Relaxed structures: Cu3AsS4

In Cu3AsS4, one As atom in 4 was replaced by Si, Ge or Sn. All runs used one cell of 32 atoms, in which the atoms and the lattice relaxed.

Cu3AsS4 (I-42m), relaxed in r2SCAN+rVV10:
{"group": "I-42m", "cell": {"a": 5.238, "c": 10.434}, "sites": [["As", "2b", 0, 0, 0.5], ["Cu", "2a", 0, 0, 0], ["Cu", "4d", 0, 0.5, 0.25], ["S", "8i", 0.2476, 0.2476, 0.374]]}

Si substituting for As in Cu3AsS4 (I-42m), 1 in 4, relaxed in r2SCAN:
{"group": "I-4m2", "cell": {"a": 7.413, "c": 20.885}, "sites": [["As", "2a", 0, 0, 0], ["As", "2c", 0, 0.5, 0.25], ["As", "2d", 0, 0.5, 0.75], ["Cu", "4e", 0, 0, 0.2495], ["Cu", "4f", 0, 0.5, 0.5011], ["Cu", "16j", 0.2478, 0.2487, 0.3761], ["S", "8i", 0, 0.2378, 0.4407], ["S", "8i", 0, 0.2478, 0.9367], ["S", "8i", 0, 0.2515, 0.6866], ["S", "8i", 0, 0.2533, 0.1863], ["Si", "2b", 0, 0, 0.5]]}

Si substituting for As in Cu3AsS4 (I-42m), 1 in 4, relaxed in PBEsol:
{"group": "I-4m2", "cell": {"a": 7.359, "c": 20.746}, "sites": [["As", "2a", 0, 0, 0], ["As", "2c", 0, 0.5, 0.25], ["As", "2d", 0, 0.5, 0.75], ["Cu", "4e", 0, 0, 0.2494], ["Cu", "4f", 0, 0.5, 0.501], ["Cu", "16j", 0.2477, 0.2488, 0.3761], ["S", "8i", 0, 0.2407, 0.4402], ["S", "8i", 0, 0.2476, 0.6859], ["S", "8i", 0, 0.2497, 0.1854], ["S", "8i", 0, 0.2514, 0.9359], ["Si", "2b", 0, 0, 0.5]]}

Ge substituting for As in Cu3AsS4 (I-42m), 1 in 4, relaxed in r2SCAN:
{"group": "I-4m2", "cell": {"a": 7.43, "c": 20.96}, "sites": [["As", "2a", 0, 0, 0], ["As", "2c", 0, 0.5, 0.25], ["As", "2d", 0, 0.5, 0.75], ["Cu", "4e", 0, 0, 0.2509], ["Cu", "4f", 0, 0.5, 0.5006], ["Cu", "16j", 0.2494, 0.2503, 0.3753], ["Ge", "2b", 0, 0, 0.5], ["S", "8i", 0, 0.2467, 0.4379], ["S", "8i", 0, 0.2479, 0.9367], ["S", "8i", 0, 0.2515, 0.1874], ["S", "8i", 0, 0.2528, 0.6862]]}

Ge substituting for As in Cu3AsS4 (I-42m), 1 in 4, relaxed in PBEsol:
{"group": "I-4m2", "cell": {"a": 7.379, "c": 20.819}, "sites": [["As", "2a", 0, 0, 0], ["As", "2c", 0, 0.5, 0.25], ["As", "2d", 0, 0.5, 0.75], ["Cu", "4e", 0, 0, 0.2509], ["Cu", "4f", 0, 0.5, 0.5007], ["Cu", "16j", 0.2494, 0.2506, 0.1247], ["Ge", "2b", 0, 0, 0.5], ["S", "8i", 0, 0.2474, 0.1866], ["S", "8i", 0, 0.2489, 0.6854], ["S", "8i", 0, 0.2498, 0.4373], ["S", "8i", 0, 0.2517, 0.936]]}

Sn substituting for As in Cu3AsS4 (I-42m), 1 in 4, relaxed in r2SCAN:
{"group": "I-4m2", "cell": {"a": 7.467, "c": 21.123}, "sites": [["As", "2a", 0, 0, 0], ["As", "2c", 0, 0.5, 0.25], ["As", "2d", 0, 0.5, 0.75], ["Cu", "4e", 0, 0, 0.2537], ["Cu", "4f", 0, 0.5, 0.5011], ["Cu", "16j", 0.2462, 0.2465, 0.8736], ["S", "8i", 0, 0.2478, 0.1897], ["S", "8i", 0, 0.2483, 0.9368], ["S", "8i", 0, 0.2551, 0.6855], ["S", "8i", 0, 0.2614, 0.4328], ["Sn", "2b", 0, 0, 0.5]]}

Sn substituting for As in Cu3AsS4 (I-42m), 1 in 4, relaxed in PBEsol:
{"group": "I-4m2", "cell": {"a": 7.417, "c": 20.964}, "sites": [["As", "2a", 0, 0, 0], ["As", "2c", 0, 0.5, 0.25], ["As", "2d", 0, 0.5, 0.75], ["Cu", "4e", 0, 0, 0.2538], ["Cu", "4f", 0, 0.5, 0.5012], ["Cu", "16j", 0.2462, 0.2463, 0.8736], ["S", "8i", 0, 0.2432, 0.1889], ["S", "8i", 0, 0.251, 0.6846], ["S", "8i", 0, 0.2522, 0.936], ["S", "8i", 0, 0.2644, 0.4323], ["Sn", "2b", 0, 0, 0.5]]}

Sn substituting for As in Cu3AsS4 (I-42m), 1 in 4, relaxed in r2SCAN+rVV10:
{"group": "I-4m2", "cell": {"a": 7.434, "c": 21.037}, "sites": [["As", "2a", 0, 0, 0], ["As", "2c", 0, 0.5, 0.25], ["As", "2d", 0, 0.5, 0.75], ["Cu", "4e", 0, 0, 0.254], ["Cu", "4f", 0, 0.5, 0.5012], ["Cu", "16j", 0.246, 0.2461, 0.8735], ["S", "8i", 0, 0.2471, 0.1898], ["S", "8i", 0, 0.2487, 0.9367], ["S", "8i", 0, 0.2549, 0.6853], ["S", "8i", 0, 0.262, 0.4327], ["Sn", "2b", 0, 0, 0.5]]}
